Relaxed surfaces of Ni3MgO7 (R-3c)

Miller indices refer to the conventional cell with roughly a = 7.3 Å, c = 29.1 Å. A slab's termination, or an adsorbate's site, needn't be the most stable one. Unless it was free, the lattice is the bulk crystal's, which may come from another functional.

A (0001) slab (8 Mg, 24 Ni and 56 O atoms), relaxed in r2SCAN:
88
Lattice="7.3408 0 0 -3.6704 6.3574 0 0 0 32.7298" pbc="T T F"
O 0.623 1.77 7.882
O -2.449 4.932 7.882
O 1.826 6.012 7.882
O 3.119 0.618 8.023
O 5.246 2.392 8.023
O 2.646 3.347 8.023
O 0 4.238 8.046
Mg 0 0 8.333
Ni 4.7 0.885 8.954
Ni 2.087 1.844 8.954
Ni -0.507 2.728 8.957
Ni 4.224 3.628 8.954
Ni 1.561 4.555 8.957
Ni -1.054 5.432 8.957
O 1.555 0.315 9.856
O 6.29 1.189 9.856
O 1.057 3.028 9.929
O -1.577 3.928 9.929
O 3.166 4.853 9.856
O 0.519 5.759 9.929
O 3.67 2.119 9.993
Mg 0 0 11.045
Mg 3.67 2.119 11.994
O 2.505 0.798 12.9
O 5.398 1.77 12.9
O 3.109 3.789 12.9
O 0 0 13.002
O 0.544 2.713 12.971
O -1.593 4.53 12.971
O 1.049 5.472 12.971
Ni -1.062 3.01 13.909
Ni 1.595 3.933 13.909
Ni -0.533 5.772 13.909
Ni 5.743 0.308 13.95
Ni 1.065 1.23 13.95
Ni 4.203 4.82 13.95
O 4.229 0.455 14.944
O -0.544 1.528 14.89
O 1.95 2.467 14.944
O 4.832 3.435 14.944
O 0 4.238 14.884
O 2.619 5.122 14.89
O -2.075 6.065 14.89
Mg 3.67 2.119 15.826
Mg 0 4.238 16.904
O 1.595 0.293 17.84
O 6.29 1.235 17.84
O 3.67 2.119 17.846
O 1.162 2.922 17.786
O -1.721 3.89 17.786
O 3.126 4.829 17.84
O 0.559 5.902 17.786
Ni 3.138 0.585 18.821
Ni 0.532 1.537 18.78
Ni 5.265 2.425 18.821
Ni 2.608 3.347 18.821
Ni -2.605 5.128 18.78
Ni 2.073 6.05 18.78
O 0 0 19.727
O 4.72 0.885 19.759
O 2.077 1.827 19.759
O -0.562 2.568 19.83
O 4.214 3.645 19.759
O 1.727 4.587 19.83
O -1.166 5.56 19.83
Mg 0 4.238 20.736
Mg 0 0 21.685
O 0 4.238 22.736
O 4.19 0.598 22.801
O 2.094 2.43 22.801
O 4.728 3.329 22.801
O -0.504 1.504 22.874
O 2.62 5.168 22.874
O -2.115 6.042 22.874
Ni 2.616 0.925 23.773
Ni 5.231 1.803 23.773
Ni 0.554 2.729 23.776
Ni 3.164 3.629 23.773
Ni -1.583 4.513 23.776
Ni 1.03 5.472 23.776
Mg 0 0 24.396
O 3.67 2.119 24.684
O -1.024 3.01 24.707
O 1.576 3.966 24.707
O -0.552 5.739 24.707
O 5.496 0.345 24.848
O 1.221 1.425 24.848
O 4.294 4.587 24.848
